Relaxed crystal structures

Ag2CuSbTe4 (I-42m), relaxed in r2SCAN+rVV10:
{"group": "I-42m", "cell": {"a": 6.198, "c": 12.793}, "sites": [["Ag", "4d", 0, 0.5, 0.25], ["Cu", "2a", 0, 0, 0], ["Sb", "2b", 0, 0, 0.5], ["Te", "8i", 0.2304, 0.2304, 0.1226]]}
